Relaxed structures: amorphous Ta74Ge17Ti9 oxide

A learned potential made each cell by melting and quenching, and DFT then relaxed it at 0 K.

A cell of the glass, with its volume free (Ge5O71Ta22Ti3), relaxed in r2SCAN+rVV10:
101
Lattice="11.1422 0 0 0 11.1422 0 0 0 11.1422" pbc="T T T"
Ta 5.332 4.641 0.233
O 4.95 6.582 0.244
O 10.568 8.73 0.218
O 5.442 10.621 0.408
O 7.722 1.501 0.521
Ta 0.388 0.694 0.571
Ti 5.887 1.26 0.599
O 7.837 8.743 0.619
O 5.007 2.803 0.775
O 3.275 4.638 0.79
Ta 1.271 8.577 0.782
O 8.865 6.304 0.854
Ta 1.546 4.027 1.048
O 1.558 2.124 1.117
O 10.743 4.772 1.182
O 3.115 8.427 1.503
O 10.286 1.43 1.942
O 0.661 7.213 1.938
Ta 4.505 7.232 1.928
O 6.103 5.279 2.098
O 0.914 10.369 2.089
Ti 10.06 6.475 2.182
O 8.352 10.762 2.21
Ta 8.513 1.541 2.495
O 8.047 3.396 2.531
O 5.927 8.264 2.472
Ta 7.735 9.052 2.503
O 6.241 1.233 2.581
O 3.491 0.203 2.713
O 1.634 4.341 2.922
O 9.235 8.07 2.914
O 3.823 6.025 3.192
Ge 2.041 10.585 3.442
Ta 7.369 5.019 3.5
O 9.162 5.572 3.53
Ta 4.707 1.272 3.644
O 4.09 3.013 3.745
O 2.356 9.032 4.104
O 8.496 1.19 4.327
Ta 2.977 4.652 4.285
O 7.061 9.763 4.257
O 6.655 6.483 4.629
O 1.703 0.624 4.668
O 7.067 3.871 4.995
O 5.108 0.272 5.148
O 10.618 2.235 5.07
O 1.899 6.169 5.055
O 4.26 7.84 5.345
O 2.037 3.375 5.421
O 4.26 4.748 5.748
Ta 2.364 7.84 5.651
Ta 6.698 10.416 5.925
Ta 1.107 1.909 6
Ge 5.761 7.179 5.988
Ta 9.19 1.446 6.092
O 0.777 8.912 6.164
O 7.1 1.353 6.356
O 8.634 10.559 6.359
Ge 7.728 4.229 6.58
O 6.432 8.699 6.64
O 9.405 8.071 6.733
O 10.768 0.498 6.818
O 9.059 3.176 6.836
O 8.237 5.824 6.882
Ta 10.378 9.645 6.962
O 2.18 1.077 7.401
O 5.505 6.194 7.416
O 2.774 7.388 7.494
O 4.489 2.546 7.594
O 0.437 3.092 7.559
Ta 4.494 4.527 7.641
O 0.13 6.191 7.607
O 6.557 3.743 7.772
O 5.648 11.003 7.75
Ti 9.493 6.643 7.876
Ta 6.166 1.765 7.999
O 2.637 4.769 8.019
O 1.918 9.674 8.399
Ta 0.805 4.622 8.473
O 8.207 1.475 8.62
O 10.302 9.637 8.772
Ge 2.801 8.271 8.97
Ta 2.051 0.276 9.076
O 9.824 5.109 9.304
O 8.802 7.535 9.36
O 4.449 8.752 9.394
O 4.857 4.555 9.588
O 7.364 9.997 9.568
O 3.753 0.278 9.683
Ta 5.493 10.31 9.659
O 5.97 1.302 9.849
O 0.749 1.39 9.95
Ge 8.811 1.434 10.228
O 1.126 4.321 10.292
O 1.895 7.654 10.339
Ta 8.997 9.11 10.31
O 9.768 0.042 10.789
O 9.735 2.816 10.767
O 7.28 4.396 10.903
O 1.491 10.398 10.925
Ta 9.175 4.662 10.992

A cell of the glass, with its volume free (Ge5O69Ta22Ti2), relaxed in r2SCAN+rVV10:
98
Lattice="11.3034 0 0 0 11.3034 0 0 0 11.3034" pbc="T T T"
O 3.402 5.91 0.039
O 8.25 0.349 0.094
O 5.716 7.179 0.092
Ta 7.992 2.163 0.207
O 7.461 9.183 0.213
O 10.93 4.966 0.441
O 4.205 11.218 0.366
Ta 1.238 8.938 0.464
O 0.219 2.248 0.579
O 3.988 2.588 0.729
O 0.931 7.109 0.893
Ta 3.283 4.297 1.014
Ge 0.595 0.677 1.142
O 8.181 6.73 1.221
O 6.501 2.116 1.59
Ta 4.936 1.09 1.699
O 8.915 2.929 1.702
O 10.569 11.057 1.751
Ti 6.851 9.309 1.983
O 1.99 0.991 2.139
O 1.753 4.423 2.126
Ta 0.409 5.771 2.095
O 1.844 9.281 2.211
O 5.979 10.854 2.198
O 4.55 4.625 2.381
O 8.472 9.44 2.71
Ge 8.376 5.994 2.781
O 10.054 5.48 2.916
O 5.882 8.161 3.037
O 7.382 4.576 3.054
O 8.366 0.781 3.309
O 4.198 1.384 3.407
Ta 8.174 2.602 3.48
O 1.032 6.911 3.534
Ta 9.725 10.639 3.542
Ge 2.504 1.032 3.784
Ti 5.539 4.283 3.897
O 11.078 9.32 3.924
O 10.941 0.792 4.115
Ta 1.569 8.655 4.06
O 8.168 6.922 4.249
O 3.417 7.939 4.345
O 6.488 2.756 4.387
Ge 5.094 7.598 4.478
O 2.367 10.724 4.483
O 1.788 2.358 4.658
O 5.788 5.939 4.692
O 9.485 2.874 4.784
O 4.201 3.82 5.128
O 8.884 10.453 5.32
Ta 0.008 2.061 5.443
Ta 7.575 6.531 6.04
O 1.448 9.019 5.991
O 0.159 3.885 6.07
O 5.908 7.915 6.055
O 3.619 0.932 6.319
O 9.148 5.47 6.397
O 0.991 0.726 6.506
Ta 2.402 10.559 6.515
Ta 4.062 2.709 6.598
O 3.985 9.626 6.666
O 8.435 7.976 6.949
Ta 8.535 9.833 7.049
O 6.662 10.144 7.144
O 10.29 1.897 7.228
O 6.666 5.4 7.218
Ta 9.986 4.026 7.281
O 10.394 10.325 7.485
O 5.556 2.871 7.658
O 2.774 3.454 7.761
Ta 5.342 8.898 7.82
O 8.278 3.427 7.92
Ta 11.281 0.445 8.311
O 3.918 7.604 8.438
O 1.8 10.772 8.464
Ta 6.715 4.091 8.742
O 10.836 4.548 8.843
O 8.329 10.379 8.94
O 6.322 7.755 9.093
O 0.738 2.14 9.201
O 4.698 10.161 9.155
Ge 2.398 2.727 9.308
O 5.026 5.053 9.357
O 3.403 1.353 9.548
O 10.451 0.087 9.933
O 7.648 5.458 9.877
O 8.995 8.093 9.932
Ta 4.538 6.709 9.981
Ta 3.248 10.807 10.123
O 6.732 2.856 10.253
O 9.399 2.838 10.381
Ta 11.107 3.569 10.568
O 2.021 3.849 10.597
O 2.722 8.884 10.587
Ta 9.091 10.004 10.574
Ta 7.578 7.154 10.702
O 10.783 9.19 11.218
O 1.486 10.974 11.257

A cell of the glass, with its volume free (Ge5O71Ta22Ti3), relaxed in r2SCAN+rVV10:
101
Lattice="11.1754 0 0 0 11.1754 0 0 0 11.1754" pbc="T T T"
Ti 3.531 3.306 0.22
O 8.251 4.827 0.331
O 0.29 10.015 0.646
O 2.534 1.925 0.666
O 11.049 5.686 0.689
O 5.939 6.299 0.709
O 2.485 7.243 0.775
O 10.175 1.44 0.945
Ta 6.263 1.968 0.986
O 4.952 8.787 1.138
Ti 1.681 5.709 1.198
O 8.468 7.28 1.15
Ta 3.145 9.047 1.189
O 5.069 3.412 1.514
Ta 6.669 7.925 1.46
O 8.728 10.472 1.518
O 6.041 0.207 1.632
Ta 9.439 5.656 1.585
O 2.943 4.374 1.791
O 3.202 10.744 2.008
Ta 10.595 10.95 2.004
Ge 2.499 1.12 2.268
O 7.428 2.04 2.614
O 9.24 4.066 2.661
O 0.87 0.848 2.75
Ta 7.493 11.095 2.868
O 1.299 6.044 2.966
O 7.041 9.168 3.047
O 6.561 6.788 3.07
O 2.744 8.461 3.121
O 9.887 6.543 3.239
O 3.569 2.044 3.272
O 10.731 9.678 3.419
Ta 3.974 3.957 3.484
O 9.249 0.663 3.568
O 3.788 5.881 3.749
Ta 9.052 2.592 3.776
Ta 2.336 7.047 4.178
O 10.844 2.678 4.383
O 5.578 3.945 4.528
O 6.698 0.231 4.596
Ta 7.024 7.734 4.635
O 2.455 3.83 4.679
O 0.464 7.742 5.008
O 8.768 8.228 4.997
O 8.132 5.777 5.118
Ta 9.974 6.517 5.121
Ge 11.166 9.478 5.08
O 8.132 3.052 5.338
O 0.078 5.166 5.378
O 5.785 8.985 5.366
O 1.574 10.127 5.372
Ta 0.897 3.4 5.7
O 3.968 11.162 5.654
Ti 6.713 4.729 5.813
Ge 5.633 10.679 5.76
O 5.978 6.55 5.884
O 3.152 7.152 5.99
O 1.441 1.571 6.274
O 10.096 10.036 6.333
Ta 2.374 0.052 6.696
O 10.441 3.269 6.892
O 10.044 7.061 7.042
O 8.692 0.937 7.153
O 5.027 4.787 7.172
Ta 4.52 6.858 7.245
O 1.876 3.903 7.349
Ta 8.775 2.798 7.396
O 7.553 4.313 7.41
O 6.118 11.107 7.367
O 4.758 8.609 7.864
O 7.568 8.979 7.893
Ta 8.906 10.278 7.854
O 1.595 10.185 8.111
O 3.549 0.726 8.228
O 6.123 2.284 8.233
Ge 5.373 3.821 8.599
O 3.219 6.293 8.583
O 6.076 6.792 8.81
Ta 10.423 7.162 8.848
Ta 5.219 0.671 8.944
Ta 2.091 4.869 8.904
O 0.357 5.59 8.861
O 10.183 9.216 8.872
Ge 6.193 8.656 9.049
O 9.369 2.783 9.226
O 3.766 3.645 9.393
O 8.873 6.571 9.61
O 8.455 11.074 9.552
O 11.042 0.396 9.707
Ta 0.852 9.843 9.844
O 5.624 10.212 9.771
O 6.273 4.422 9.936
O 0.738 7.944 9.864
Ta 9.475 1.298 10.377
Ta 7.149 6.028 10.439
O 6.995 8.194 10.623
O 4.972 1.718 10.68
O 2.608 9.76 10.68
O 2.01 4.467 10.801
O 7.697 1.925 11.047

A cell of the glass, with its volume free (Ge5O71Ta22Ti3), relaxed in r2SCAN+rVV10:
101
Lattice="11.2126 0 0 0 11.2126 0 0 0 11.2126" pbc="T T T"
Ta 8.523 2.411 0.39
Ta 0.194 9.279 0.41
Ge 7.112 8.265 0.486
O 9.511 9.604 0.507
O 6.696 1.963 0.615
O 1.83 2.099 0.656
O 10.43 2.921 0.684
O 2.745 7.376 0.739
O 6.814 9.957 0.809
Ta 0.836 3.634 1.057
O 1.542 10.537 1.22
O 7.998 4.043 1.446
Ti 8.405 10.748 1.467
O 4.549 0.831 1.648
O 7.754 7.24 1.763
Ta 8.789 5.623 1.879
O 8.967 1.254 2.039
O 10.687 5.273 2.088
O 0.189 8.76 2.211
Ta 3.439 7.079 2.495
O 3.389 9.903 2.644
O 3.452 5.245 2.815
O 1.276 3.769 2.899
O 5.073 7.779 3.136
O 8.417 9.987 3.053
O 0.094 0.132 3.218
Ta 1.48 9.887 3.197
Ta 4.229 0.237 3.4
O 2.2 7.845 3.532
O 3.636 2.148 3.689
O 10.127 3.21 3.763
O 6.033 11.114 3.78
O 8.632 5.362 3.887
Ta 10.118 1.349 4.013
Ti 3.003 3.79 3.996
Ta 11.035 4.879 4.038
O 10.796 6.85 4.209
O 2.423 0.008 4.474
O 8.478 0.926 4.718
Ge 5.083 8.333 4.841
Ta 7.612 10.379 4.824
O 0.669 9.329 4.903
O 1.403 4.676 5.126
O 6.75 8.653 5.143
O 4.24 9.848 5.142
O 4.13 4.242 5.271
Ta 10.51 8.176 5.505
O 9.241 9.6 5.568
O 11.008 1.477 5.679
O 4.203 7.108 5.688
Ta 8.196 5.439 5.805
O 10.316 4.912 5.909
O 6.363 5.586 5.928
O 8.885 7.079 6.231
Ta 2.863 10.674 6.385
O 6.79 11.157 6.412
O 2.378 1.357 6.614
Ta 4.409 5.476 6.687
O 0.373 7.553 6.959
Ta 0.655 5.182 7.139
O 8.163 4.014 7.173
O 2.497 5.574 7.211
O 2.854 8.893 7.284
Ta 0.689 1.473 7.41
O 1.09 10.569 7.406
O 4.3 11.098 7.505
O 0.639 3.415 7.668
O 4.44 3.861 7.866
Ta 6.115 10.687 8.07
O 10.216 0.759 8.242
O 5.263 6.267 8.286
Ta 1.359 8.73 8.358
O 5.861 8.845 8.369
O 10.728 5.817 8.623
O 7.983 10.337 8.584
O 8.038 6.131 8.819
Ge 7.868 4.332 8.861
O 10.426 8.937 9.028
O 1.494 1.389 9.208
O 1.957 7.112 9.198
Ti 6.391 7.307 9.177
Ta 9.558 10.755 9.432
O 6.057 0.713 9.498
Ge 4.704 4.161 9.54
O 6.418 4.231 9.841
Ta 9.75 6.997 9.787
O 8.81 3.296 9.898
O 1.65 9.591 10.046
O 8.113 8.128 10.188
O 3.653 0.028 10.533
O 4.223 2.767 10.529
O 3.945 5.413 10.481
Ge 2.452 6.271 10.619
O 11.133 11.115 10.702
Ta 1.848 0.471 10.78
O 8.651 0.651 10.757
O 5.758 7.458 10.904
O 11.211 7.482 10.967
Ta 5.093 1.232 11.073
O 1.343 4.971 11.063
O 9.244 5.895 11.209

A cell of the glass, with its volume free (Ge5O71Ta22Ti3), relaxed in r2SCAN+rVV10:
101
Lattice="11.0565 0 0 0 11.0565 0 0 0 11.0565" pbc="T T T"
O 5.273 0.578 0.014
Ta 4.063 10.258 0.021
O 2.886 4.257 0.13
Ta 8.083 8.926 0.068
Ta 9.34 0.595 0.368
O 9.444 4.834 0.717
O 1.929 6.896 0.719
Ta 0.309 7.905 0.704
O 7.827 1.548 0.849
O 1.635 1.738 0.899
Ta 5.56 7.268 0.871
O 6.628 5.676 1.018
Ta 5.98 1.92 1.34
O 0.812 9.61 1.283
O 9.152 9.943 1.317
O 6.847 8.567 1.483
O 4.077 8.659 1.461
O 3.129 10.909 1.508
Ta 2.481 3.219 1.693
O 4.245 2.544 1.791
O 10.53 1.022 1.912
O 0.809 4.244 2.009
O 10.662 6.894 2.074
Ta 1.362 0.218 2.163
O 6.726 3.331 2.492
Ta 10.229 4.98 2.524
O 5.132 6.52 2.66
O 6.072 0.612 2.756
Ta 6.713 5.131 2.859
O 9.634 3.192 3.1
Ge 3.585 8.896 3.175
O 2.238 1.747 3.258
O 3.065 4.4 3.267
O 8.431 5.653 3.275
O 2.248 9.972 3.602
O 2.999 7.365 3.76
O 8.766 0.288 3.907
O 0.362 0.094 3.953
Ta 10.102 1.624 3.971
O 4.978 9.481 4.026
Ta 3.897 5.74 4.17
O 10.804 5.479 4.372
Ti 5.806 11.036 4.402
O 5.674 5.061 4.506
O 8.86 8.281 4.634
O 0.381 8.25 4.654
O 4.365 1.037 5.023
Ge 2.452 1.738 5
Ge 8.679 9.96 5.044
O 0.653 2.395 5.091
Ta 10.119 6.938 5.305
Ta 1.047 9.819 5.349
O 7.051 10.239 5.558
O 9.329 2.271 5.677
O 6.609 1.804 5.804
O 3.357 2.954 5.954
O 3.378 5.614 5.976
O 2.713 9.029 6.003
O 10.158 10.324 6.028
O 2.099 0.399 6.08
O 8.673 6.124 6.277
Ta 4.937 1.933 6.777
Ti 0.004 2.825 6.885
O 7.171 4.148 6.989
O 0.02 7.036 6.954
Ta 8.015 2.378 7.111
Ge 3 4.468 7.239
O 1.328 3.942 7.308
O 4.335 0.362 7.574
O 1.001 9.844 7.58
Ta 2.988 10.016 7.612
O 6.832 7.5 7.652
O 0.292 1.337 7.763
O 8.726 0.741 7.865
O 9.581 3.433 7.919
Ta 7.705 5.791 7.852
O 4.332 3.444 8.002
O 4.144 8.536 8.026
Ta 10.312 10.768 8.193
O 6.376 2.082 8.284
O 9.627 8.935 8.348
O 5.74 5.561 8.627
O 2.901 5.688 8.556
Ge 10.511 7.443 8.584
O 9.381 6.082 8.883
Ta 5.414 7.486 8.969
Ti 5.973 3.729 9.229
O 7.782 4.335 9.471
O 2.888 10.285 9.612
O 0.823 7.44 9.716
Ta 9.688 4.155 10.049
O 0.493 4.782 9.976
O 10.589 10.963 10.028
O 7.004 7.392 10.234
O 7.987 10.537 10.247
Ta 2.131 5.708 10.259
O 5.282 8.943 10.369
O 9.819 2.388 10.485
O 4.336 6.646 10.515
O 5.718 3.211 10.834
O 9.695 7.918 10.789

A cell of the glass, with its volume free (Ge5O69Ta22Ti2), relaxed in r2SCAN+rVV10:
98
Lattice="11.1355 0 0 0 11.1355 0 0 0 11.1355" pbc="T T T"
O 7.385 2.278 0.047
O 7.604 8.945 0.143
O 0.685 2.663 0.312
O 0.294 6.065 0.517
Ta 2.462 3.212 0.618
O 9.739 11.035 0.583
O 2.622 7.512 0.988
Ta 10.577 1.452 1.208
Ta 6.155 7.79 1.263
O 4.796 9.171 1.257
O 2.569 4.954 1.545
Ta 8.61 9.643 1.47
Ta 2.913 9.411 1.59
O 7.538 6.443 1.731
O 9.937 8.287 1.74
Ta 7.178 2.02 1.943
O 9.193 2.296 2.004
O 5.322 1.716 2.082
O 4.93 6.626 2.084
O 7.474 0.083 2.151
Ta 10.73 6.589 2.218
O 2.711 2.511 2.326
O 9.748 4.968 2.258
O 1.119 9.422 2.448
O 7.026 3.82 2.538
O 0.326 0.82 2.644
O 7.225 8.868 2.669
O 3.228 10.973 2.678
Ta 3.174 6.264 2.914
Ge 3.873 1.401 2.99
Ta 8.048 5.299 3.137
O 1.152 6.502 3.187
O 3.316 8.292 3.46
O 9.295 10.299 3.582
Ta 0.06 10.241 3.74
O 9.506 6.707 3.972
O 7.44 1.488 4.139
O 5.433 10.239 4.083
O 3.683 5.268 4.232
Ta 7.286 10.541 4.198
O 6.794 6.169 4.398
O 4.022 1.838 4.638
O 8.517 4.061 4.731
Ge 4.145 9.193 4.726
O 0.076 8.629 4.767
O 0.686 0.105 5.184
O 7.658 8.825 5.225
Ta 7.8 2.722 5.728
Ta 10.239 7.306 5.684
O 4.952 7.943 5.66
O 3.142 10.197 5.692
Ta 6.747 7.314 5.828
O 5.986 3.019 6.081
O 7.026 11.07 6.091
O 0.356 6.02 6.211
Ta 4.157 2.501 6.398
O 8.574 6.502 6.43
O 9.076 1.507 6.464
O 3.394 4.184 6.701
O 11.08 3.222 6.79
Ta 1.739 11.006 6.773
O 2.474 1.605 6.878
O 9.966 8.573 7.106
O 4.843 0.806 7.387
O 8.078 3.824 7.53
Ge 0.247 4.789 7.475
O 1.477 9.227 7.529
Ge 10.347 1.847 7.601
O 6.433 6.446 7.607
O 0.139 0.425 7.804
O 6.095 9.005 7.877
Ta 6.592 10.862 7.929
Ta 8.227 5.778 8.343
O 6.967 1.646 8.474
Ge 3.283 4.48 8.503
O 10.08 5.385 8.468
O 4.244 2.905 8.589
O 1.515 4.605 8.608
O 4.058 6.053 8.554
O 8.317 10.463 8.627
Ti 9.452 9.023 8.764
O 2.568 11.038 8.796
Ta 5.12 7.562 8.868
O 8.524 7.474 9.134
Ta 4.034 0.992 9.224
O 9.709 2.308 9.232
O 3.713 8.675 9.212
Ta 7.912 2.884 9.408
Ta 1.744 9.13 9.391
O 1.637 7.243 9.601
O 10.969 9.264 9.729
O 5.431 11.031 9.671
O 7.558 4.748 9.815
O 3.047 4.564 10.403
O 5.781 7.221 10.553
O 3.457 1.864 10.87
Ti 1.98 6.205 11.024
O 2.214 10.036 11.116
